Relaxed structures: Fm-3m Cu(100) on P-62m SrP(10-10)

16 cells of Cu(100) on 2 of SrP(10-10), with [05-3] along [1-213]; the film is strained by +0.2% and −5.0% in the plane and +3.0% along its normal. The learned potential PET-MAD placed the film on the substrate, for up to three pairs of terminations. DFT then relaxed up to 6 Å on each side of the interface, with the rest of the substrate held and the rest of the film rigid, and the same atoms of each slab alone.

The interface (Cu112P48Sr48), relaxed in r2SCAN+rVV10:
208
Lattice="6.0269 8.0547 0 -6.0269 8.0547 0 0 0 51.84" pbc="T T F"
Sr -3.013 5.834 6.579
Sr 3.014 5.834 6.579
P -4.91 8.027 6.771
P -1.118 8.034 6.77
P 1.116 8.027 6.771
P 4.909 8.034 6.77
Sr 0.001 2.644 6.867
Sr 0.001 10.699 6.867
P -1.88 4.023 8.894
P 1.879 4.026 8.895
P -1.88 12.077 8.894
P 1.879 12.08 8.895
Sr -0.002 6.464 9.049
Sr -3.014 9.171 8.972
Sr 3.013 9.171 8.972
Sr -0.002 14.519 9.049
Sr 0 2.801 11.113
Sr 0 10.855 11.113
P -4.873 8.055 11.314
P -1.154 8.055 11.314
P 1.154 8.055 11.314
P 4.873 8.055 11.314
Sr -3.013 5.479 11.504
Sr 3.013 5.479 11.504
Sr -3.013 9.507 13.449
Sr 3.013 9.507 13.449
P -1.154 4.027 13.639
P 1.154 4.027 13.639
P -1.154 12.082 13.639
P 1.154 12.082 13.639
Sr 0 6.828 13.839
Sr 0 14.883 13.839
Sr 0 2.453 15.964
Sr -3.013 5.151 15.964
Sr 3.013 5.151 15.964
P -4.135 8.055 15.964
P -1.892 8.055 15.964
P 1.892 8.055 15.964
P 4.135 8.055 15.964
Sr 0 10.508 15.964
Sr 0 6.828 18.089
Sr 0 14.883 18.089
P -1.154 4.027 18.289
P 1.154 4.027 18.289
P -1.154 12.082 18.289
P 1.154 12.082 18.289
Sr -3.013 9.507 18.479
Sr 3.013 9.507 18.479
Sr -3.013 5.479 20.425
Sr 3.013 5.479 20.425
P -4.873 8.055 20.615
P -1.154 8.055 20.615
P 1.154 8.055 20.615
P 4.873 8.055 20.615
Sr 0 2.801 20.815
Sr 0 10.855 20.815
P -1.892 4.027 22.94
P 1.892 4.027 22.94
Sr 0 6.481 22.94
Sr -3.013 9.178 22.94
Sr 3.013 9.178 22.94
P -1.892 12.082 22.94
P 1.892 12.082 22.94
Sr 0 14.535 22.94
Sr 0 2.801 25.064
Sr 0 10.855 25.064
P -4.873 8.055 25.265
P -1.154 8.055 25.265
P 1.154 8.055 25.265
P 4.873 8.055 25.265
Sr -3.013 5.479 25.455
Sr 3.013 5.479 25.455
Sr -3.013 9.507 27.4
Sr 3.013 9.507 27.4
P -1.154 4.027 27.59
P 1.154 4.027 27.59
P -1.154 12.082 27.59
P 1.154 12.082 27.59
Sr -0.001 6.832 27.743
Sr 0.01 14.849 27.716
P 4.155 7.976 29.748
P -4.13 7.98 29.781
P -1.87 8.082 29.812
P 1.887 8.076 29.795
Sr -0.003 2.413 29.858
Sr 2.941 5.188 29.91
Sr -2.938 5.165 29.954
Sr 0.005 10.667 30.139
Sr 0.007 6.868 31.914
Sr 0.048 14.669 31.891
P 1.133 4.026 32.105
Sr 3.174 9.499 32.059
Sr -3.126 9.571 32.086
P -1.154 4.041 32.293
P 1.615 12.038 32.66
P -1.823 12.393 32.688
Cu 2.288 4.785 34.015
Cu 0.491 3.159 34.213
Cu -2.642 3.62 34.221
Cu -0.114 12.301 34.244
Cu -4.171 5.697 34.312
Cu 4.263 6.192 34.342
Cu 1.352 10.262 34.334
Cu -0.967 5.313 34.354
Cu -2.435 7.341 34.427
Cu -0.547 8.796 34.427
Cu 4.805 9.588 34.519
Cu -2.038 10.817 34.452
Cu 0.949 6.818 34.597
Cu 2.844 8.191 34.58
Cu 0.239 15.729 34.553
Cu -4.013 9.236 34.656
Cu 2.222 3.039 36.195
Cu -1.105 3.455 36.191
Cu 0.751 4.96 36.168
Cu -2.583 5.444 36.234
Cu 3.051 10.018 36.235
Cu -0.329 10.574 36.243
Cu 1.586 12.007 36.174
Cu -1.874 12.533 36.209
Cu 0.054 13.946 36.21
Cu 0.373 1.468 36.34
Cu 2.653 6.404 36.272
Cu -0.774 7.003 36.266
Cu -4.081 7.407 36.286
Cu 4.554 7.895 36.295
Cu 1.124 8.571 36.284
Cu -2.223 9.071 36.271
Cu 0.567 3.226 38.093
Cu 2.453 4.714 38.087
Cu -0.907 5.214 38.084
Cu 4.366 6.196 38.099
Cu 0.95 6.741 38.076
Cu -2.418 7.24 38.103
Cu 2.842 8.227 38.083
Cu -0.551 8.768 38.096
Cu -3.929 9.254 38.088
Cu 4.718 9.738 38.102
Cu 1.353 10.272 38.099
Cu -2.066 10.794 38.081
Cu 3.241 11.761 38.079
Cu -0.151 12.265 38.077
Cu 1.738 13.748 38.094
Cu 0.228 15.768 38.089
Cu 0.401 1.444 39.931
Cu -1.106 3.458 39.931
Cu 0.777 4.968 39.931
Cu -2.613 5.471 39.931
Cu 2.661 6.478 39.931
Cu -0.729 6.982 39.931
Cu -4.12 7.485 39.931
Cu 4.544 7.989 39.931
Cu 1.154 8.492 39.931
Cu -2.236 8.995 39.931
Cu 3.037 10.002 39.931
Cu -0.353 10.506 39.931
Cu -3.743 11.009 39.931
Cu 1.531 12.016 39.931
Cu -1.859 12.519 39.931
Cu 0.024 14.03 39.931
Cu 0.588 3.207 41.743
Cu 2.472 4.717 41.743
Cu -0.918 5.221 41.743
Cu 4.355 6.227 41.743
Cu 0.965 6.731 41.743
Cu -2.425 7.234 41.743
Cu 2.848 8.241 41.743
Cu -0.542 8.745 41.743
Cu -3.932 9.248 41.743
Cu 4.732 9.751 41.743
Cu 1.342 10.255 41.743
Cu -2.048 10.758 41.743
Cu 3.225 11.765 41.743
Cu -0.165 12.268 41.743
Cu 1.718 13.779 41.743
Cu 0.212 15.792 41.743
Cu 0.399 1.442 43.569
Cu -1.108 3.456 43.569
Cu 0.775 4.966 43.569
Cu -2.615 5.469 43.569
Cu 2.659 6.476 43.569
Cu -0.731 6.98 43.569
Cu -4.122 7.483 43.569
Cu 4.542 7.987 43.569
Cu 1.152 8.49 43.569
Cu -2.238 8.993 43.569
Cu 3.035 10 43.569
Cu -0.355 10.504 43.569
Cu -3.745 11.007 43.569
Cu 1.529 12.014 43.569
Cu -1.861 12.517 43.569
Cu 0.022 14.028 43.569
Cu 0.587 3.204 45.346
Cu 2.47 4.714 45.346
Cu -0.92 5.217 45.346
Cu 4.353 6.224 45.346
Cu 0.963 6.728 45.346
Cu -2.427 7.231 45.346
Cu 2.847 8.238 45.346
Cu -0.544 8.741 45.346
Cu -3.934 9.245 45.346
Cu 4.73 9.748 45.346
Cu 1.34 10.252 45.346
Cu -2.05 10.755 45.346
Cu 3.223 11.762 45.346
Cu -0.167 12.265 45.346
Cu 1.717 13.776 45.346
Cu 0.21 15.789 45.346

The strained slab of Fm-3m Cu(100) alone (Cu112), relaxed in r2SCAN+rVV10:
112
Lattice="6.0269 8.0547 0 -6.0269 8.0547 0 0 0 24" pbc="T T F"
Cu 0.593 3.208 6.527
Cu 2.476 4.718 6.527
Cu -0.914 5.221 6.527
Cu 4.359 6.228 6.527
Cu 0.969 6.732 6.527
Cu -2.421 7.235 6.527
Cu 2.853 8.242 6.527
Cu -0.537 8.745 6.527
Cu -3.927 9.249 6.527
Cu 4.736 9.752 6.527
Cu 1.346 10.256 6.527
Cu -2.044 10.759 6.527
Cu 3.229 11.766 6.527
Cu -0.161 12.269 6.527
Cu 1.723 13.78 6.527
Cu 0.216 15.793 6.527
Cu 0.405 1.446 8.313
Cu -1.102 3.46 8.313
Cu 0.781 4.97 8.313
Cu -2.609 5.473 8.313
Cu 2.665 6.48 8.313
Cu -0.726 6.984 8.313
Cu -4.116 7.487 8.313
Cu 4.548 7.99 8.313
Cu 1.158 8.494 8.313
Cu -2.232 8.997 8.313
Cu 3.041 10.004 8.313
Cu -0.349 10.508 8.313
Cu -3.739 11.011 8.313
Cu 1.534 12.018 8.313
Cu -1.856 12.521 8.313
Cu 0.028 14.032 8.313
Cu 0.593 3.208 10.156
Cu 2.476 4.718 10.156
Cu -0.914 5.222 10.156
Cu 4.36 6.229 10.156
Cu 0.97 6.732 10.156
Cu -2.421 7.235 10.156
Cu 2.853 8.242 10.156
Cu -0.537 8.746 10.156
Cu -3.927 9.249 10.156
Cu 4.736 9.752 10.156
Cu 1.346 10.256 10.156
Cu -2.044 10.759 10.156
Cu 3.23 11.766 10.156
Cu -0.16 12.27 10.156
Cu 1.723 13.78 10.156
Cu 0.216 15.794 10.156
Cu 0.405 1.446 11.999
Cu -1.102 3.46 11.999
Cu 0.781 4.97 11.999
Cu -2.609 5.474 11.999
Cu 2.665 6.481 11.999
Cu -0.725 6.984 11.999
Cu -4.115 7.487 11.999
Cu 4.548 7.991 11.999
Cu 1.158 8.494 11.999
Cu -2.232 8.998 11.999
Cu 3.042 10.005 11.999
Cu -0.349 10.508 11.999
Cu -3.739 11.011 11.999
Cu 1.535 12.018 11.999
Cu -1.855 12.522 11.999
Cu 0.028 14.032 11.999
Cu 0.593 3.209 13.811
Cu 2.476 4.719 13.811
Cu -0.914 5.223 13.811
Cu 4.359 6.23 13.811
Cu 0.969 6.733 13.811
Cu -2.421 7.237 13.811
Cu 2.853 8.243 13.811
Cu -0.538 8.747 13.811
Cu -3.928 9.25 13.811
Cu 4.736 9.754 13.811
Cu 1.346 10.257 13.811
Cu -2.044 10.761 13.811
Cu 3.229 11.767 13.811
Cu -0.161 12.271 13.811
Cu 1.723 13.781 13.811
Cu 0.216 15.795 13.811
Cu 0.403 1.444 15.637
Cu -1.104 3.458 15.637
Cu 0.779 4.968 15.637
Cu -2.611 5.472 15.637
Cu 2.663 6.479 15.637
Cu -0.727 6.982 15.637
Cu -4.117 7.485 15.637
Cu 4.546 7.989 15.637
Cu 1.156 8.492 15.637
Cu -2.234 8.996 15.637
Cu 3.039 10.002 15.637
Cu -0.351 10.506 15.637
Cu -3.741 11.009 15.637
Cu 1.533 12.016 15.637
Cu -1.857 12.52 15.637
Cu 0.026 14.03 15.637
Cu 0.591 3.206 17.413
Cu 2.474 4.716 17.413
Cu -0.916 5.22 17.413
Cu 4.357 6.227 17.413
Cu 0.967 6.73 17.413
Cu -2.423 7.233 17.413
Cu 2.851 8.24 17.413
Cu -0.539 8.744 17.413
Cu -3.929 9.247 17.413
Cu 4.734 9.75 17.413
Cu 1.344 10.254 17.413
Cu -2.046 10.757 17.413
Cu 3.227 11.764 17.413
Cu -0.163 12.268 17.413
Cu 1.721 13.778 17.413
Cu 0.214 15.791 17.413
